Relaxed crystal structures

LiTeO2Br (P21/m), relaxed in r2SCAN+rVV10:
{"group": "P2_1/m", "cell": {"a": 6.041, "b": 3.99, "c": 7.105, "beta": 95.04}, "sites": [["Li", "2e", 0.1032, 0.25, 0.4013], ["Te", "2e", 0.1795, 0.25, 0.8847], ["Br", "2e", 0.5067, 0.25, 0.2877], ["O", "2e", 0.0046, 0.25, 0.6578], ["O", "2e", 0.9351, 0.25, 0.0715]]}

LiGeO2F (C2/m), relaxed in r2SCAN+rVV10:
{"group": "C2/m", "cell": {"a": 12.412, "b": 2.825, "c": 5.855, "beta": 105.4}, "sites": [["Li", "4i", 0.09, 0, 0.7891], ["Ge", "4i", 0.3355, 0, 0.6851], ["O", "4i", 0.1602, 0, 0.1175], ["O", "4i", 0.1747, 0, 0.5524], ["F", "4i", 0.5095, 0, 0.2711]]}

LiGeO2F (Pnma), relaxed in r2SCAN+rVV10:
{"group": "Pnma", "cell": {"a": 13.519, "b": 2.791, "c": 4.803}, "sites": [["Li", "4c", 0.014, 0.25, 0.7417], ["Ge", "4c", 0.1739, 0.25, 0.1018], ["O", "4c", 0.1, 0.75, 0.9552], ["O", "4c", 0.2601, 0.25, 0.7869], ["F", "4c", 0.0758, 0.25, 0.395]]}

LiGeO2F (Pnma), relaxed in r2SCAN+rVV10:
{"group": "Pnma", "cell": {"a": 26.93, "b": 2.822, "c": 4.634}, "sites": [["Li", "4c", 0.0457, 0.25, 0.4137], ["Li", "4c", 0.0404, 0.75, 0.9169], ["Ge", "4c", 0.1314, 0.25, 0.7652], ["Ge", "4c", 0.2101, 0.75, 0.2686], ["O", "4c", 0.0943, 0.75, 0.6137], ["O", "4c", 0.1763, 0.25, 0.4479], ["O", "4c", 0.164, 0.75, 0.9544], ["O", "4c", 0.2559, 0.75, 0.595], ["F", "4c", 0.0821, 0.25, 0.0693], ["F", "4c", -0.0006, 0.25, 0.7437]]}

LiGeO2F (P21/m), relaxed in r2SCAN+rVV10:
{"group": "P2_1/m", "cell": {"a": 33.696, "b": 2.828, "c": 4.614, "beta": 94.63}, "sites": [["Li", "2e", 0.0366, 0.25, 0.4356], ["Li", "2e", 0.0325, 0.75, 0.9361], ["Li", "2e", 0.4288, 0.25, 0.379], ["Li", "2e", 0.433, 0.75, 0.876], ["Li", "2e", 0.5, 0.25, 0.7472], ["Ge", "2e", 0.1054, 0.25, 0.8274], ["Ge", "2e", 0.1686, 0.75, 0.368], ["Ge", "2e", 0.2327, 0.25, 0.9073], ["Ge", "2e", 0.2968, 0.75, 0.4466], ["Ge", "2e", 0.3601, 0.25, 0.987], ["O", "2e", 0.0757, 0.75, 0.6575], ["O", "2e", 0.1315, 0.75, 0.0332], ["O", "2e", 0.1417, 0.25, 0.5331], ["O", "2e", 0.1957, 0.25, 0.2083], ["O", "2e", 0.2058, 0.75, 0.7135], ["O", "2e", 0.2597, 0.75, 0.1011], ["O", "2e", 0.2698, 0.25, 0.6062], ["O", "2e", 0.3238, 0.25, 0.2817], ["O", "2e", 0.334, 0.75, 0.7817], ["O", "2e", 0.3898, 0.75, 0.1565], ["F", "2e", -0.0005, 0.25, 0.7435], ["F", "2e", 0.0658, 0.25, 0.1083], ["F", "2e", 0.3995, 0.25, 0.7051], ["F", "2e", 0.4659, 0.25, 0.0669], ["F", "2e", 0.4651, 0.75, 0.5596]]}

LiGeO2F (Pbca), relaxed in r2SCAN+rVV10:
{"group": "Pbca", "cell": {"a": 13.331, "b": 5.54, "c": 4.891}, "sites": [["Li", "8c", -0.0079, 0.6263, 0.7868], ["Ge", "8c", 0.1745, 0.8787, 0.9313], ["O", "8c", 0.0945, 0.6579, 0.1268], ["O", "8c", 0.2524, 0.1207, 0.7639], ["F", "8c", 0.0852, 0.1181, 0.0538]]}

LiGeO2F (C2/m), relaxed in r2SCAN+rVV10:
{"group": "C2/m", "cell": {"a": 31.822, "b": 2.833, "c": 6.257, "beta": 95.06}, "sites": [["Li", "4i", 0.1631, 0, 0.8256], ["Li", "4i", 0.7224, 0, 0.1201], ["Li", "4i", 0.7169, 0, 0.5524], ["Ge", "2c", 0, 0, 0.5], ["Ge", "2b", 0, 0.5, 0], ["Ge", "4i", 0.0997, 0, 0.0549], ["Ge", "4i", 0.5975, 0, 0.5465], ["O", "4i", -0.0016, 0, 0.1952], ["O", "4i", 0.5383, 0, 0.511], ["O", "4i", 0.1017, 0, 0.3586], ["O", "4i", 0.0979, 0, 0.7394], ["O", "4i", 0.5599, 0, 0.0398], ["O", "4i", 0.6374, 0, 0.0498], ["F", "4i", 0.6579, 0, 0.6064], ["F", "4i", 0.2178, 0, 0.8908], ["F", "4i", 0.2234, 0, 0.3553]]}

LiGeO2F (Pnma), relaxed in r2SCAN+rVV10:
{"group": "Pnma", "cell": {"a": 40.242, "b": 2.832, "c": 4.6}, "sites": [["Li", "4c", 0, 0.25, 0.2474], ["Li", "4c", 0.056, 0.75, 0.4151], ["Li", "4c", 0.0594, 0.25, 0.9204], ["Ge", "4c", 0.1168, 0.25, 0.5693], ["Ge", "4c", 0.1697, 0.75, 0.0661], ["Ge", "4c", 0.2232, 0.25, 0.5645], ["O", "4c", 0.092, 0.75, 0.7217], ["O", "4c", 0.1386, 0.75, 0.3788], ["O", "4c", 0.1472, 0.25, 0.8845], ["O", "4c", 0.1921, 0.25, 0.2425], ["O", "4c", 0.2008, 0.75, 0.7437], ["O", "4c", 0.2545, 0.25, 0.885], ["F", "4c", 0.0285, 0.25, 0.5869], ["F", "4c", 0.0291, 0.75, 0.08], ["F", "4c", 0.0839, 0.25, 0.2637]]}

LiGeO2F (Pm), relaxed in r2SCAN+rVV10:
{"group": "Pm", "cell": {"a": 20.265, "b": 2.83, "c": 4.591, "beta": 94.33}, "sites": [["Li", "1a", 0, 0, 0.247], ["Li", "1b", -0.0018, 0.5, 0.7493], ["Li", "1b", 0.1106, 0.5, 0.4513], ["Li", "1a", 0.1171, 0, 0.958], ["Li", "1b", 0.8774, 0.5, 0.7117], ["Li", "1a", 0.8837, 0, 0.2079], ["Ge", "1a", 0.2316, 0, 0.6455], ["Ge", "1b", 0.3371, 0.5, 0.1774], ["Ge", "1a", 0.4439, 0, 0.7116], ["Ge", "1b", 0.5506, 0.5, 0.2471], ["Ge", "1a", 0.6574, 0, 0.7843], ["Ge", "1b", 0.7629, 0.5, 0.3226], ["O", "1b", 0.1823, 0.5, 0.7817], ["O", "1b", 0.2749, 0.5, 0.4688], ["O", "1a", 0.2924, 0, 0.9805], ["O", "1a", 0.3818, 0, 0.3694], ["O", "1b", 0.3993, 0.5, 0.8762], ["O", "1a", 0.5062, 0, 0.0524], ["O", "1b", 0.4882, 0.5, 0.5464], ["O", "1a", 0.5951, 0, 0.4416], ["O", "1b", 0.6126, 0.5, 0.9463], ["O", "1b", 0.702, 0.5, 0.6169], ["O", "1a", 0.7195, 0, 0.117], ["O", "1a", 0.8122, 0, 0.4919], ["F", "1a", 0.0559, 0, 0.6048], ["F", "1b", 0.0564, 0.5, 0.0984], ["F", "1a", 0.1659, 0, 0.3176], ["F", "1b", 0.8285, 0.5, 0.0389], ["F", "1b", 0.9404, 0.5, 0.3967], ["F", "1a", 0.9393, 0, 0.8919]]}

LiTiO2F (C2/m), relaxed in r2SCAN+rVV10:
{"group": "C2/m", "cell": {"a": 12.57, "b": 2.968, "c": 5.831, "beta": 105.4}, "sites": [["Li", "4i", 0.0818, 0, 0.7689], ["Ti", "4i", 0.3313, 0, 0.6996], ["O", "4i", 0.1594, 0, 0.1034], ["O", "4i", 0.1769, 0, 0.5569], ["F", "4i", 0.509, 0, 0.2701]]}

LiGeO2F (Pm), relaxed in r2SCAN:
{"group": "Pm", "cell": {"a": 20.347, "b": 2.834, "c": 4.608, "beta": 94.34}, "sites": [["Li", "1a", 0, 0, 0.247], ["Li", "1b", -0.0019, 0.5, 0.7494], ["Li", "1b", 0.1105, 0.5, 0.4509], ["Li", "1a", 0.1172, 0, 0.9572], ["Li", "1b", 0.8771, 0.5, 0.7112], ["Li", "1a", 0.8837, 0, 0.2076], ["Ge", "1a", 0.2319, 0, 0.6426], ["Ge", "1b", 0.3371, 0.5, 0.1747], ["Ge", "1a", 0.4439, 0, 0.7087], ["Ge", "1b", 0.5506, 0.5, 0.2444], ["Ge", "1a", 0.6574, 0, 0.7818], ["Ge", "1b", 0.7626, 0.5, 0.3201], ["O", "1b", 0.1829, 0.5, 0.7791], ["O", "1b", 0.2749, 0.5, 0.4653], ["O", "1a", 0.2928, 0, 0.9771], ["O", "1a", 0.3816, 0, 0.3666], ["O", "1b", 0.3996, 0.5, 0.8738], ["O", "1a", 0.5065, 0, 0.0495], ["O", "1b", 0.488, 0.5, 0.5433], ["O", "1a", 0.5949, 0, 0.439], ["O", "1b", 0.6129, 0.5, 0.9439], ["O", "1b", 0.7017, 0.5, 0.6139], ["O", "1a", 0.7196, 0, 0.1141], ["O", "1a", 0.8117, 0, 0.4892], ["F", "1a", 0.056, 0, 0.6045], ["F", "1b", 0.0565, 0.5, 0.098], ["F", "1a", 0.1658, 0, 0.317], ["F", "1b", 0.8287, 0.5, 0.0387], ["F", "1b", 0.9404, 0.5, 0.397], ["F", "1a", 0.9393, 0, 0.8922]]}
